Relaxed structures from a DFT study of these cases:
- (1-ethyl-1,4-cyclohexadiene)(ethylbenzene)ruthenium adsorbed on a full inhibitor layer of bis(dimethylamino)dimethylsilane (bound by SiMe2(NMe2)2 → SiC6H17N2* + ½ H2; 1.9 per nm²) on bare Ru(0001)
- the reaction [C6H17N2Si]* + Ru(PhEt)(Et-chd) → [C6H17N2Si]Ru(PhEt)* + Et-chd (Ru(PhEt)(Et-chd) = (1-ethyl-1,4-cyclohexadiene)(ethylbenzene)ruthenium) at a full inhibitor layer of bis(dimethylamino)dimethylsilane (bound by SiMe2(NMe2)2 → SiC6H17N2* + ½ H2; 1.9 per nm²) on bare Ru(0001)
- the reaction Ru(PhEt)(Et-chd) → Ru(PhEt)* + Et-chd* (Ru(PhEt)(Et-chd) = (1-ethyl-1,4-cyclohexadiene)(ethylbenzene)ruthenium) at a full inhibitor layer of bis(dimethylamino)dimethylsilane (bound by SiMe2(NMe2)2 → SiC6H17N2* + ½ H2; 1.9 per nm²) on bare Ru(0001)
- (1-ethyl-1,4-cyclohexadiene)(ethylbenzene)ruthenium adsorbed on a full inhibitor layer of bis(dimethylamino)dimethylsilane (bound by SiMe2(NMe2)2 → SiC6H17N2* + ½ H2; 1.9 per nm²), less one molecule per cell, on bare Ru(0001)
- the reaction Ru(PhEt)(Et-chd) → Ru(PhEt)* + Et-chd* (Ru(PhEt)(Et-chd) = (1-ethyl-1,4-cyclohexadiene)(ethylbenzene)ruthenium) at a full inhibitor layer of bis(dimethylamino)dimethylsilane (bound by SiMe2(NMe2)2 → SiC6H17N2* + ½ H2; 1.9 per nm²), less one molecule per cell, on bare Ru(0001)

They can include metastable forms and reference structures, such as a clean host or a free molecule. Learned potentials proposed many of the starting structures, and made any amorphous part.

A slab (C34H73N6Ru101Si3), relaxed in r2SCAN+rVV10 with the first 50 atoms held:
217
Lattice="13.485 0 0 -6.7425 11.6784 0 0 0 30" pbc="T T F"
Ru 0 1.557 6
Ru 2.697 1.557 6
Ru 5.394 1.557 6
Ru 8.091 1.557 6
Ru 10.788 1.557 6
Ru -1.349 3.893 6
Ru 1.348 3.893 6
Ru 4.045 3.893 6
Ru 6.742 3.893 6
Ru 9.439 3.893 6
Ru -2.697 6.229 6
Ru 0 6.229 6
Ru 2.697 6.229 6
Ru 5.394 6.229 6
Ru 8.091 6.229 6
Ru -4.046 8.564 6
Ru -1.349 8.564 6
Ru 1.348 8.564 6
Ru 4.045 8.564 6
Ru 6.742 8.564 6
Ru -5.394 10.9 6
Ru -2.697 10.9 6
Ru 0 10.9 6
Ru 2.697 10.9 6
Ru 5.394 10.9 6
Ru 1.348 0.779 8.126
Ru 4.045 0.779 8.126
Ru 6.742 0.779 8.126
Ru 9.439 0.779 8.126
Ru 12.136 0.779 8.126
Ru 0 3.114 8.126
Ru 2.697 3.114 8.126
Ru 5.394 3.114 8.126
Ru 8.091 3.114 8.126
Ru 10.788 3.114 8.126
Ru -1.349 5.45 8.126
Ru 1.348 5.45 8.126
Ru 4.045 5.45 8.126
Ru 6.742 5.45 8.126
Ru 9.439 5.45 8.126
Ru -2.697 7.786 8.126
Ru 0 7.786 8.126
Ru 2.697 7.786 8.126
Ru 5.394 7.786 8.126
Ru 8.091 7.786 8.126
Ru -4.046 10.121 8.126
Ru -1.349 10.121 8.126
Ru 1.348 10.121 8.126
Ru 4.045 10.121 8.126
Ru 6.742 10.121 8.126
Ru 2.693 1.556 10.248
Ru 8.088 1.554 10.238
Ru 2.706 6.222 10.249
Ru 8.086 6.224 10.25
Ru -1.349 8.583 10.213
Ru 6.744 8.568 10.25
Ru -5.399 10.907 10.238
Ru 2.699 10.9 10.245
Ru 5.393 10.903 10.246
Ru -0.01 1.561 10.271
Ru 5.395 1.56 10.25
Ru 10.801 1.559 10.255
Ru -1.343 3.88 10.253
Ru 1.346 3.888 10.257
Ru 4.058 3.891 10.261
Ru 6.729 3.901 10.273
Ru 9.444 3.89 10.257
Ru -2.702 6.226 10.253
Ru 0.002 6.232 10.253
Ru 5.399 6.218 10.252
Ru -4.048 8.563 10.251
Ru 1.348 8.561 10.26
Ru 4.042 8.566 10.259
Ru -2.682 10.901 10.253
Ru -0.013 10.896 10.252
Ru 6.745 0.727 12.284
Ru 1.393 0.771 12.282
Ru 4.043 0.753 12.293
Ru 9.401 0.761 12.267
Ru 2.688 3.085 12.274
Ru 8.101 3.108 12.267
Ru -1.357 5.441 12.276
Ru 1.352 5.475 12.273
Ru 9.442 5.468 12.283
Ru -2.714 7.788 12.321
Ru -0.002 7.788 12.321
Ru 2.682 7.798 12.296
Ru 5.384 7.823 12.277
Ru 8.118 7.82 12.276
Ru -4.089 10.146 12.287
Ru 1.384 10.135 12.303
Ru 4.024 10.088 12.288
Ru 6.764 10.1 12.282
Ru 12.135 0.733 12.377
Ru 0.022 3.129 12.398
Ru 5.402 3.088 12.377
Ru 10.744 3.119 12.353
Ru 4.013 5.458 12.351
Ru 6.773 5.491 12.384
Ru -1.346 10.117 12.413
C -1.408 8.65 13.981
H -0.536 7.866 14.119
H -2.363 7.967 14.125
H 5.486 7.535 14.446
C 10.475 3.075 14.495
C 3.823 5.506 14.5
H 7.668 2.935 14.556
N 5.561 3.062 14.642
H -1.241 5.083 14.597
N 12.107 0.592 14.653
N -0.099 3.28 14.698
N 6.728 5.791 14.658
H 7.229 7.845 14.692
H 4.147 10.541 14.74
H 0.708 0.178 14.758
H 9.988 0.383 14.794
H 6.829 1.394 14.752
H 9.595 2.509 14.813
H 2.937 4.969 14.842
H 0.514 5.301 14.776
H -3.563 10.478 14.774
H 4.631 1.192 14.883
H 3.526 2.573 14.893
H 10.366 4.089 14.893
H 8.78 6.179 14.899
H 3.698 6.533 14.862
H 1.579 10.418 14.932
H 6.4 10.456 14.87
C 6.391 7.196 14.977
H 1.448 1.885 15.083
C 6.828 2.448 15.057
H 1.92 3.575 15.095
C -0.338 4.686 15.085
C 4.157 11.566 15.14
C 4.496 2.224 15.23
Si 11.964 2.305 15.184
Si 5.342 4.771 15.179
C 6.51 11.504 15.182
H 8.325 4.512 15.253
H 1.671 7.921 15.271
C 1.137 2.88 15.387
C 8.009 5.542 15.354
Si -1.262 9.119 15.807
C -3.46 10.714 15.841
C 1.107 10.491 15.931
H 0.427 11.343 15.91
H 2.94 0.069 15.98
H 6.978 2.501 16.147
H 6.204 7.325 16.052
H -0.46 4.782 16.175
H 4.153 11.512 16.238
H 4.545 2.23 16.328
C 1.255 8.122 16.274
N 0.386 9.286 16.282
N -2.08 10.579 16.263
H 6.552 11.544 16.281
H 7.927 5.793 16.42
H -4.154 10.067 16.406
H 1.022 2.927 16.479
H -1.617 6.711 16.49
H -3.095 7.652 16.549
H 0.715 7.232 16.606
H 1.899 10.688 16.666
C -2.021 7.688 16.763
H 2.097 8.277 16.959
C 11.962 2.262 17.073
C 5.396 4.736 17.063
H 11.03 1.812 17.427
H -0.697 1.712 17.529
H -1.5 3.278 17.476
H 6.23 4.174 17.491
H 4.47 4.308 17.456
H 5.463 5.754 17.456
H 8.376 8.611 17.592
C -1.898 11.017 17.639
H 4.53 0.384 17.743
H 5.983 9.272 17.658
H -1.894 7.821 17.842
H 3.851 9.803 17.828
H -0.851 10.938 17.931
H 1.969 1.826 18.343
C 7.712 8.126 18.297
C 6.338 8.503 18.335
H -2.496 10.428 18.355
H -4.809 11.015 18.428
H -6.433 11.656 18.627
H 3.43 7.563 18.835
C 3.679 9.703 18.902
H 9.244 6.769 19.038
C 8.209 7.077 19.118
H 2.627 9.929 19.083
C -5.451 11.583 19.108
C 1.87 1.308 19.3
C 5.472 7.931 19.286
C 4.019 8.303 19.393
H 4.292 10.449 19.414
H 2.86 1.257 19.76
H 1.231 1.915 19.946
C 7.359 6.504 20.073
C 6.021 6.975 20.195
H 3.72 8.195 20.439
Ru 7.289 8.758 20.358
H -3.628 9.913 20.366
C -5.595 10.836 20.404
H 7.726 5.741 20.749
H 12.738 0.061 20.879
C -4.55 10.033 20.928
H 5.382 6.571 20.971
C 6.837 11.278 21.405
C 6.446 9.922 21.951
H 0.447 0.321 22.162
H 5.413 9.718 22.214
C -4.594 9.694 22.404
C 7.493 9.116 22.467
H -3.852 8.93 22.641
H 7.274 8.285 23.13
H -4.419 10.55 23.078

A slab (C34H73N6Ru101Si3), relaxed in r2SCAN+rVV10 with the first 50 atoms held:
217
Lattice="13.485 0 0 -6.7425 11.6784 0 0 0 30" pbc="T T F"
Ru 0 1.557 6
Ru 2.697 1.557 6
Ru 5.394 1.557 6
Ru 8.091 1.557 6
Ru 10.788 1.557 6
Ru -1.349 3.893 6
Ru 1.348 3.893 6
Ru 4.045 3.893 6
Ru 6.742 3.893 6
Ru 9.439 3.893 6
Ru -2.697 6.229 6
Ru 0 6.229 6
Ru 2.697 6.229 6
Ru 5.394 6.229 6
Ru 8.091 6.229 6
Ru -4.046 8.564 6
Ru -1.349 8.564 6
Ru 1.348 8.564 6
Ru 4.045 8.564 6
Ru 6.742 8.564 6
Ru -5.394 10.9 6
Ru -2.697 10.9 6
Ru 0 10.9 6
Ru 2.697 10.9 6
Ru 5.394 10.9 6
Ru 1.348 0.779 8.126
Ru 4.045 0.779 8.126
Ru 6.742 0.779 8.126
Ru 9.439 0.779 8.126
Ru 12.136 0.779 8.126
Ru 0 3.114 8.126
Ru 2.697 3.114 8.126
Ru 5.394 3.114 8.126
Ru 8.091 3.114 8.126
Ru 10.788 3.114 8.126
Ru -1.349 5.45 8.126
Ru 1.348 5.45 8.126
Ru 4.045 5.45 8.126
Ru 6.742 5.45 8.126
Ru 9.439 5.45 8.126
Ru -2.697 7.786 8.126
Ru 0 7.786 8.126
Ru 2.697 7.786 8.126
Ru 5.394 7.786 8.126
Ru 8.091 7.786 8.126
Ru -4.046 10.121 8.126
Ru -1.349 10.121 8.126
Ru 1.348 10.121 8.126
Ru 4.045 10.121 8.126
Ru 6.742 10.121 8.126
Ru 2.692 1.556 10.248
Ru 5.395 1.56 10.249
Ru 8.087 1.554 10.239
Ru 2.705 6.222 10.248
Ru 8.086 6.224 10.249
Ru -1.349 8.583 10.213
Ru 6.744 8.568 10.25
Ru -5.399 10.906 10.237
Ru 2.698 10.901 10.246
Ru 5.393 10.903 10.246
Ru -0.01 1.563 10.272
Ru 10.801 1.558 10.254
Ru -1.342 3.881 10.253
Ru 1.345 3.887 10.26
Ru 4.057 3.891 10.258
Ru 6.73 3.9 10.273
Ru 9.444 3.891 10.254
Ru -2.702 6.227 10.253
Ru 0.002 6.232 10.254
Ru 5.399 6.219 10.251
Ru -4.048 8.563 10.251
Ru 1.347 8.561 10.26
Ru 4.042 8.566 10.258
Ru -2.682 10.9 10.253
Ru -0.014 10.895 10.253
Ru 4.044 0.748 12.29
Ru 6.746 0.731 12.287
Ru 1.393 0.773 12.283
Ru 9.4 0.761 12.267
Ru 2.684 3.088 12.274
Ru 8.101 3.107 12.268
Ru 10.74 3.117 12.347
Ru -1.358 5.44 12.277
Ru 1.351 5.476 12.274
Ru 4.013 5.461 12.347
Ru 9.441 5.468 12.282
Ru -2.714 7.788 12.322
Ru 0 7.788 12.324
Ru 2.681 7.798 12.296
Ru 5.384 7.824 12.276
Ru 8.117 7.819 12.277
Ru -4.088 10.145 12.288
Ru 1.384 10.135 12.305
Ru 4.026 10.088 12.289
Ru 6.764 10.097 12.281
Ru 12.135 0.735 12.372
Ru 0.021 3.133 12.407
Ru 5.402 3.088 12.373
Ru 6.77 5.488 12.382
Ru -1.347 10.116 12.414
C -1.403 8.646 13.984
H -0.525 7.87 14.127
H -2.354 7.958 14.128
C 10.436 3.045 14.48
C 3.812 5.525 14.493
H 5.516 7.537 14.477
N 12.128 0.597 14.641
N 5.495 3.054 14.634
H -1.327 5.078 14.579
N 6.721 5.764 14.649
H 0.742 0.255 14.688
H 7.596 2.808 14.661
N -0.142 3.304 14.724
H 7.266 7.807 14.698
H 4.226 10.507 14.728
H 10.021 0.321 14.82
H 4.472 1.23 14.85
H 6.66 1.32 14.777
H 9.562 2.459 14.783
H 3.43 2.657 14.751
H 2.915 5.002 14.828
H 0.419 5.34 14.797
H -3.652 10.329 14.846
H 10.306 4.051 14.89
H 8.782 6.102 14.896
H 3.702 6.555 14.851
H 1.674 10.274 14.948
H 6.487 10.5 14.877
C 6.42 7.172 14.991
C 6.705 2.365 15.106
C -0.426 4.708 15.091
C 4.21 11.527 15.141
H 1.439 1.963 15.155
C 4.358 2.275 15.164
Si 11.932 2.3 15.18
H 1.844 3.673 15.236
H 8.288 4.436 15.193
Si 5.32 4.767 15.172
C 6.571 11.561 15.153
C 7.998 5.469 15.333
C 1.076 2.938 15.465
H 1.706 7.846 15.474
Si -1.269 9.138 15.806
H 0.514 11.306 15.798
H 2.884 0.027 15.934
C 1.155 10.433 15.912
C -3.489 10.673 15.875
H 6.257 7.287 16.071
H 6.789 2.387 16.203
H -0.577 4.811 16.176
N -2.081 10.616 16.22
H 4.231 11.456 16.237
H 6.65 11.635 16.249
H 4.327 2.306 16.263
N 0.373 9.28 16.302
H 7.923 5.684 16.406
C 1.204 8.096 16.425
H 0.906 2.952 16.55
H -1.698 6.747 16.512
H -4.117 10.063 16.55
H -3.143 7.741 16.567
H 0.613 7.234 16.736
H 1.917 10.649 16.674
C -2.068 7.739 16.777
C 11.889 2.238 17.069
C 5.377 4.728 17.056
H 1.983 8.259 17.182
H 4.597 8.704 17.177
H 10.925 1.835 17.391
H -0.813 1.638 17.54
H -1.528 3.246 17.487
H 6.226 4.186 17.481
H 4.463 4.278 17.451
H 5.418 5.745 17.455
H 7.751 8.544 17.522
H 5.816 9.914 17.492
H 4.569 0.516 17.601
C -1.848 11.148 17.555
H -0.789 11.101 17.81
H -1.935 7.879 17.855
C 5.137 9.215 17.987
C 7.326 7.959 18.332
H -2.41 10.603 18.331
H 3.686 10.795 18.295
H -5.228 10.88 18.381
H 1.604 1.688 18.488
H 9.116 6.751 18.581
C 5.973 8.21 18.732
C 8.108 6.935 18.934
C 4.147 9.981 18.857
H 6.732 11.515 18.993
H 3.339 9.343 19.217
C -5.689 11.392 19.232
C 1.695 1.093 19.401
H 2.758 0.994 19.634
H 4.655 10.406 19.726
C 5.474 7.482 19.83
H -3.618 9.701 19.901
C 7.6 6.234 20.038
H 1.224 1.651 20.213
H 4.474 7.673 20.199
H 8.204 5.493 20.545
C 6.3 6.555 20.519
Ru 7.421 8.454 20.455
C -5.54 10.547 20.466
C -4.377 9.756 20.676
H 5.919 6.061 21.404
H 6.205 11.352 21.445
C 7.163 10.902 21.718
H -3.244 8.611 22.105
C -4.04 9.357 22.097
C 6.961 9.511 22.278
H -5.811 11.605 22.401
C 8.122 8.727 22.476
H -3.722 10.189 22.749
H 6.03 9.253 22.772
H 8.094 7.855 23.121

A slab (C34H73N6Ru101Si3), relaxed in r2SCAN+rVV10 with the first 50 atoms held:
217
Lattice="13.485 0 0 -6.7425 11.6784 0 0 0 30" pbc="T T F"
Ru 0 1.557 6
Ru 2.697 1.557 6
Ru 5.394 1.557 6
Ru 8.091 1.557 6
Ru 10.788 1.557 6
Ru -1.349 3.893 6
Ru 1.348 3.893 6
Ru 4.045 3.893 6
Ru 6.742 3.893 6
Ru 9.439 3.893 6
Ru -2.697 6.229 6
Ru 0 6.229 6
Ru 2.697 6.229 6
Ru 5.394 6.229 6
Ru 8.091 6.229 6
Ru -4.046 8.564 6
Ru -1.349 8.564 6
Ru 1.348 8.564 6
Ru 4.045 8.564 6
Ru 6.742 8.564 6
Ru -5.394 10.9 6
Ru -2.697 10.9 6
Ru 0 10.9 6
Ru 2.697 10.9 6
Ru 5.394 10.9 6
Ru 1.348 0.779 8.126
Ru 4.045 0.779 8.126
Ru 6.742 0.779 8.126
Ru 9.439 0.779 8.126
Ru 12.136 0.779 8.126
Ru 0 3.114 8.126
Ru 2.697 3.114 8.126
Ru 5.394 3.114 8.126
Ru 8.091 3.114 8.126
Ru 10.788 3.114 8.126
Ru -1.349 5.45 8.126
Ru 1.348 5.45 8.126
Ru 4.045 5.45 8.126
Ru 6.742 5.45 8.126
Ru 9.439 5.45 8.126
Ru -2.697 7.786 8.126
Ru 0 7.786 8.126
Ru 2.697 7.786 8.126
Ru 5.394 7.786 8.126
Ru 8.091 7.786 8.126
Ru -4.046 10.121 8.126
Ru -1.349 10.121 8.126
Ru 1.348 10.121 8.126
Ru 4.045 10.121 8.126
Ru 6.742 10.121 8.126
Ru 2.703 1.548 10.242
Ru -0.005 1.581 10.226
Ru -1.347 3.891 10.235
Ru 1.336 3.897 10.245
Ru -0.002 6.233 10.237
Ru -4.053 8.559 10.249
Ru -1.349 8.563 10.246
Ru 1.355 8.572 10.244
Ru 4.042 8.571 10.244
Ru 0.022 10.893 10.244
Ru 2.701 10.894 10.24
Ru 5.403 1.558 10.267
Ru 8.092 1.557 10.272
Ru 10.791 1.557 10.253
Ru 4.063 3.898 10.252
Ru 6.733 3.89 10.271
Ru 9.433 3.89 10.252
Ru -2.701 6.234 10.263
Ru 2.703 6.227 10.259
Ru 5.398 6.216 10.257
Ru 8.087 6.224 10.254
Ru 6.74 8.562 10.252
Ru -5.389 10.898 10.253
Ru -2.692 10.898 10.252
Ru 5.388 10.907 10.262
Ru 4.022 0.733 12.267
Ru 1.353 0.783 12.304
Ru 6.758 0.75 12.325
Ru 9.462 0.791 12.302
Ru 12.166 0.794 12.309
Ru -0.01 3.097 12.348
Ru 2.697 3.118 12.268
Ru 8.113 3.092 12.294
Ru 10.759 3.135 12.29
Ru 9.471 5.45 12.291
Ru -1.365 5.464 12.291
Ru 1.322 5.47 12.284
Ru 4.034 5.502 12.333
Ru 7.994 7.73 12.346
Ru -0.012 7.764 12.274
Ru 2.678 7.806 12.29
Ru 5.402 7.814 12.288
Ru -1.314 10.123 12.333
Ru 4.044 10.094 12.288
Ru 6.724 10.104 12.312
Ru -4.027 10.226 12.342
Ru 5.34 3.086 12.388
Ru 6.774 5.436 12.39
Ru -2.59 7.725 12.365
Ru 1.342 10.122 12.377
C -0.011 1.835 14.094
Ru -4.161 8.525 14.104
C 0.22 10.682 14.144
H 12.624 1.07 14.221
H 2.776 3.69 14.242
H 6.831 0.107 14.329
H 0.924 1.237 14.312
H -0.806 10.214 14.307
H 1.068 5.56 14.444
H 10.16 0.607 14.521
H 3.062 1.899 14.494
H 7.781 3.243 14.485
C 4.062 5.931 14.456
H 10.781 2.693 14.614
N 4.808 3.073 14.632
H -0.692 5.373 14.605
H 6.849 10.905 14.596
N 6.876 5.162 14.68
H 4.433 6.942 14.675
C 3.349 2.912 14.803
H 8.894 4.592 14.827
H 3.066 5.88 14.902
H 1.508 7.87 14.886
H 3.915 10.627 14.884
H 5.054 1.033 15.001
H -4.158 11.001 15.003
C 7.905 4.183 15.052
H 8.222 6.707 15.146
H 6.527 7.207 15.146
H 3.058 8.663 15.081
Si 5.213 4.728 15.177
C 0.235 5.417 15.191
H -2.414 4.27 15.349
C 7.312 10.25 15.334
C 5.404 1.98 15.421
H 6.488 1.998 15.37
C 7.202 6.397 15.415
C -4.752 10.188 15.416
C 3.577 11.555 15.355
C 11.217 3.199 15.492
C 2.074 8.538 15.542
Si -0.455 2.789 15.677
Si 1.195 10.169 15.687
H 3.037 3.043 15.849
H 0.206 6.336 15.787
H 11.141 0.279 15.967
N 0.407 4.26 16.006
H 8.618 1.729 16.097
H 7.866 3.937 16.124
H 5.434 9.663 16.15
N 2.387 11.354 16.128
H -2.218 6.384 16.248
C 6.513 9.581 16.232
H 10.621 2.883 16.349
C -4.208 9.258 16.349
H -1.619 10.879 16.253
H 1.616 0.975 16.386
H 5.087 2.036 16.47
H 7.173 6.232 16.499
H 2.205 8.045 16.511
H -3.135 9.194 16.492
C 8.727 0.89 16.802
H 2.199 4.917 16.914
N -0.214 1.765 17.056
C 5.208 4.621 17.064
N 0.14 10.08 17.072
C 1.212 4.518 17.184
H 9.097 5.654 17.249
C -1.126 10.757 17.219
H 7.78 0.754 17.323
C 1.032 1.066 17.301
C -2.395 6.405 17.321
C 8.439 8.641 17.306
C 7.07 8.828 17.287
H 4.334 4.064 17.413
H 9.483 1.185 17.543
H 6.091 4.127 17.48
H 5.145 5.616 17.507
H -0.914 7.846 17.637
H 0.851 0.052 17.677
H 5.717 0.077 17.68
H 10.281 4.471 17.682
H 1.359 3.607 17.76
H 0.726 5.261 17.832
C 10.009 5.522 17.847
H 5.349 7.709 17.852
H -1.797 10.179 17.867
H 1.656 1.586 18.048
H 11.616 2.516 18.123
C -1.679 7.219 18.09
H -4.594 8.022 18.076
C -0.952 1.951 18.289
C 6.158 8.267 18.339
H 1.722 9.347 18.254
C 0.77 9.867 18.365
H 8.547 3.247 18.503
H 4.961 10.06 18.595
H 12.26 0.981 18.726
H 0.972 10.815 18.889
H -0.362 2.496 19.044
H 6.708 7.559 18.967
H 0.125 9.268 19.017
C 5.533 9.361 19.209
H 7.593 5.382 19.318
C 9.689 5.73 19.296
C 8.542 3.478 19.571
C -1.9 7.343 19.566
H 6.307 9.929 19.729
C 8.491 4.988 19.815
H -2.045 8.403 19.829
H 7.673 2.984 20.008
H 9.441 3.038 20.01
H 4.858 8.936 19.955
C -3.067 6.545 20.06
H -0.988 7.058 20.113
H 8.373 5.19 20.883
H -3.332 6.663 21.109

A slab (C18H51N6Ru100Si3), relaxed in r2SCAN+rVV10 with the first 50 atoms held:
178
Lattice="13.485 0 0 -6.7425 11.6784 0 0 0 25" pbc="T T F"
Ru 0 1.557 6
Ru 2.697 1.557 6
Ru 5.394 1.557 6
Ru 8.091 1.557 6
Ru 10.788 1.557 6
Ru -1.349 3.893 6
Ru 1.348 3.893 6
Ru 4.045 3.893 6
Ru 6.742 3.893 6
Ru 9.439 3.893 6
Ru -2.697 6.229 6
Ru 0 6.229 6
Ru 2.697 6.229 6
Ru 5.394 6.229 6
Ru 8.091 6.229 6
Ru -4.046 8.564 6
Ru -1.349 8.564 6
Ru 1.348 8.564 6
Ru 4.045 8.564 6
Ru 6.742 8.564 6
Ru -5.394 10.9 6
Ru -2.697 10.9 6
Ru 0 10.9 6
Ru 2.697 10.9 6
Ru 5.394 10.9 6
Ru 1.348 0.779 8.126
Ru 4.045 0.779 8.126
Ru 6.742 0.779 8.126
Ru 9.439 0.779 8.126
Ru 12.136 0.779 8.126
Ru 0 3.114 8.126
Ru 2.697 3.114 8.126
Ru 5.394 3.114 8.126
Ru 8.091 3.114 8.126
Ru 10.788 3.114 8.126
Ru -1.349 5.45 8.126
Ru 1.348 5.45 8.126
Ru 4.045 5.45 8.126
Ru 6.742 5.45 8.126
Ru 9.439 5.45 8.126
Ru -2.697 7.786 8.126
Ru 0 7.786 8.126
Ru 2.697 7.786 8.126
Ru 5.394 7.786 8.126
Ru 8.091 7.786 8.126
Ru -4.046 10.121 8.126
Ru -1.349 10.121 8.126
Ru 1.348 10.121 8.126
Ru 4.045 10.121 8.126
Ru 6.742 10.121 8.126
Ru 2.693 1.555 10.246
Ru 5.395 1.561 10.249
Ru 8.087 1.554 10.24
Ru 2.706 6.221 10.248
Ru -1.35 8.583 10.215
Ru 6.745 8.569 10.25
Ru -5.399 10.906 10.241
Ru -0.016 10.895 10.249
Ru 2.699 10.901 10.242
Ru 5.393 10.903 10.246
Ru -0.009 1.559 10.269
Ru 10.8 1.56 10.253
Ru -1.345 3.879 10.254
Ru 1.346 3.888 10.254
Ru 4.059 3.891 10.262
Ru 6.728 3.902 10.274
Ru 9.444 3.891 10.258
Ru -2.701 6.228 10.256
Ru 0.002 6.232 10.253
Ru 5.4 6.218 10.253
Ru 8.086 6.225 10.253
Ru -4.044 8.563 10.257
Ru 1.35 8.56 10.257
Ru 4.043 8.565 10.257
Ru -2.684 10.901 10.254
Ru 6.742 0.725 12.282
Ru 1.39 0.765 12.282
Ru 4.042 0.754 12.292
Ru 9.398 0.765 12.266
Ru 2.693 3.082 12.272
Ru 8.099 3.107 12.268
Ru -1.355 5.443 12.274
Ru 1.352 5.475 12.271
Ru 9.441 5.47 12.285
Ru -2.7 7.786 12.333
Ru 0.011 7.787 12.321
Ru 2.685 7.799 12.293
Ru 5.385 7.824 12.277
Ru 8.119 7.82 12.279
Ru -4.087 10.144 12.296
Ru 1.382 10.137 12.294
Ru 4.024 10.083 12.283
Ru 6.759 10.103 12.284
Ru 12.127 0.739 12.374
Ru 0.023 3.125 12.387
Ru 5.402 3.084 12.383
Ru 10.746 3.129 12.359
Ru 4.014 5.455 12.351
Ru 6.771 5.495 12.387
Ru -1.351 10.113 12.413
C -1.344 8.651 13.995
H -2.226 7.88 14.142
H -0.399 7.963 14.138
H 7.714 2.992 14.482
C 10.528 3.179 14.513
C 3.814 5.467 14.499
H 5.437 7.513 14.491
N 12.009 0.62 14.647
H 9.88 0.552 14.665
N 5.606 3.055 14.655
N -0.039 3.242 14.671
H -1.089 5.103 14.651
N 6.719 5.8 14.676
H 7.178 7.863 14.669
H 3.936 10.652 14.716
H 6.931 1.432 14.79
H 2.949 4.894 14.837
H 0.675 5.233 14.753
H 1.07 9.892 14.846
H 0.567 0.099 14.854
H 4.783 1.15 14.91
H 9.625 2.674 14.866
H 2.01 3.406 14.937
H 10.482 4.21 14.877
H 8.756 6.25 14.935
H 3.65 6.486 14.872
H 6.19 10.426 14.851
H 1.437 1.752 14.992
H 3.603 2.462 14.991
C 6.91 2.499 15.039
C 6.366 7.201 14.995
C 10.734 0.009 15.084
C -0.191 4.652 15.093
H -4.625 10.218 15.1
H -3.171 11.202 15.083
Si 11.985 2.338 15.183
H 8.362 4.557 15.219
Si 5.343 4.76 15.182
C 6.335 11.454 15.21
C 4.604 2.165 15.28
C 1.204 2.769 15.296
C 8.008 5.569 15.362
C -3.808 10.601 15.733
H 1.381 11.415 15.68
Si -1.463 9.158 15.821
C 0.947 10.418 15.802
H 7.108 2.615 16.116
H 6.219 7.342 16.077
H -0.254 4.736 16.187
N -0.453 10.521 16.166
H 3.909 11.668 16.181
N -3.059 9.521 16.329
H 6.313 11.45 16.309
H 4.701 2.158 16.375
H 1.162 2.841 16.392
H 7.919 5.773 16.438
H 0.145 7.435 16.536
H -4.736 8.258 16.541
H -4.251 11.257 16.502
H -1.485 6.766 16.583
H 1.544 9.884 16.563
C -0.894 7.659 16.8
C 12.044 2.289 17.071
C 5.372 4.722 17.068
C -3.901 8.662 17.13
H 6.549 0.54 17.37
H 4.448 4.275 17.441
C -0.613 11.206 17.436
H -0.586 1.751 17.486
H 11.139 1.82 17.465
H -1.417 3.305 17.473
H 6.208 4.171 17.506
H 5.407 5.74 17.464
H -3.338 7.824 17.539
H -1.669 11.286 17.694
H -0.929 7.834 17.879
H -4.335 9.219 17.973
H -0.092 10.694 18.264
